Relaxed structures: Pm-3m TiRu(100) on Pm-3m BaSnO3(100)

2 cells of TiRu(100) on 1 of BaSnO3(100), with [01-1] along [010]; the film is strained by −4.8% and −4.8% in the plane and +2.3% along its normal. The learned potential PET-MAD placed the film on the substrate, for up to three pairs of terminations. DFT then relaxed up to 6 Å on each side of the interface, with the rest of the substrate held and the rest of the film rigid, and the same atoms of each slab alone.

The interface (5 Ba, 15 O, 8 Ru, 5 Sn and 8 Ti atoms), relaxed in r2SCAN+rVV10:
41
Lattice="4.1233 0 0 0 4.1233 0 0 0 44.8" pbc="T T F"
O 2.059 2.06 6.679
Ba 0.001 4.122 6.803
O 0 2.06 8.739
Sn 2.061 2.059 8.718
O 2.062 4.122 8.74
O 2.061 2.062 10.789
Ba 4.121 4.12 10.818
O 2.062 0 12.852
O 0 2.062 12.852
Sn 2.062 2.062 12.852
Ba 0 0 14.914
O 2.062 2.062 14.914
O 2.062 0 16.975
O 0 2.062 16.975
Sn 2.062 2.062 16.975
Ba 0 0 19.037
O 2.062 2.062 19.037
O 2.062 0 21.14
O 0 2.062 21.14
Sn 2.062 2.062 21.095
Ba 0.001 0.001 23.156
O 2.062 2.062 23.182
Sn 2.062 2.062 25.233
O 2.063 0.001 25.299
O 0 2.063 25.299
Ti 2.064 0.002 27.364
Ti 0.003 2.063 27.364
Ru 0.003 0.002 28.922
Ru 2.065 2.064 28.955
Ti 2.065 0.002 30.543
Ti 0.003 2.064 30.544
Ru 0.003 0.002 32.102
Ru 2.065 2.064 32.103
Ti 2.065 0.003 33.703
Ti 0.003 2.064 33.703
Ru 0.002 0.001 35.218
Ru 2.064 2.062 35.218
Ti 0.002 2.061 36.858
Ti 2.064 4.123 36.858
Ru 2.063 2.061 38.199
Ru 0.002 4.122 38.199

The strained slab of Pm-3m TiRu(100) alone (8 Ru and 8 Ti atoms), relaxed in r2SCAN+rVV10:
16
Lattice="4.1233 0 0 0 4.1233 0 0 0 24" pbc="T T F"
Ti 2.069 0.003 6.597
Ti 0.007 2.065 6.597
Ru 0.007 0.003 8.082
Ru 2.069 2.065 8.082
Ti 2.068 0.003 9.716
Ti 0.007 2.065 9.716
Ru 0.007 0.003 11.275
Ru 2.069 2.065 11.275
Ti 2.069 0.004 12.877
Ti 0.007 2.065 12.877
Ru 0.006 0.002 14.391
Ru 2.068 2.063 14.391
Ti 2.068 0 16.032
Ti 0.006 2.062 16.032
Ru 0.006 0 17.373
Ru 2.067 2.062 17.373

The interface (5 Ba, 15 O, 8 Ru, 5 Sn and 8 Ti atoms), relaxed in r2SCAN+rVV10:
41
Lattice="4.1233 0 0 0 4.1233 0 0 0 44.8" pbc="T T F"
O 2.059 2.06 6.713
Ba 0.001 4.122 6.837
O 0 2.06 8.773
Sn 2.061 2.059 8.752
O 2.062 4.122 8.773
O 2.061 2.062 10.822
Ba 4.121 4.12 10.851
O 2.062 0 12.886
O 0 2.062 12.886
Sn 2.062 2.062 12.886
Ba 0 0 14.947
O 2.062 2.062 14.947
O 2.062 0 17.009
O 0 2.062 17.009
Sn 2.062 2.062 17.009
Ba 0 0 19.071
O 2.062 2.062 19.071
O 2.062 0.001 21.127
O 0 2.063 21.127
Sn 2.062 2.062 21.13
Ba 0.001 0.002 23.17
O 2.062 2.063 23.197
O 2.062 0.002 25.108
O 0.001 2.065 25.108
Sn 2.062 2.064 25.267
Ru 2.063 0.007 27.277
Ru 0.001 2.069 27.277
Ti 0.001 0.008 28.648
Ti 2.063 2.07 28.683
Ru 2.063 0.009 30.33
Ru 0.001 2.07 30.33
Ti 0.001 0.009 31.847
Ti 2.063 2.07 31.867
Ru 2.063 0.008 33.455
Ru 0.001 2.07 33.455
Ti 0.001 0.01 35.021
Ti 2.062 2.072 35.021
Ru 2.061 0.007 36.612
Ru 0 2.068 36.612
Ti 4.122 0.011 38.147
Ti 2.061 2.073 38.147

The strained slab of Pm-3m TiRu(100) alone (8 Ru and 8 Ti atoms), relaxed in r2SCAN+rVV10:
16
Lattice="4.1233 0 0 0 4.1233 0 0 0 24" pbc="T T F"
Ru 2.066 0.01 6.559
Ru 0.004 2.072 6.559
Ti 0.005 0.01 7.891
Ti 2.066 2.072 7.891
Ru 2.066 0.011 9.577
Ru 0.004 2.072 9.577
Ti 0.005 0.011 11.087
Ti 2.066 2.073 11.087
Ru 2.066 0.011 12.687
Ru 0.005 2.073 12.687
Ti 0.004 0.013 14.254
Ti 2.066 2.075 14.254
Ru 2.065 0.009 15.844
Ru 0.003 2.071 15.844
Ti 0.003 0.014 17.379
Ti 2.064 2.075 17.379
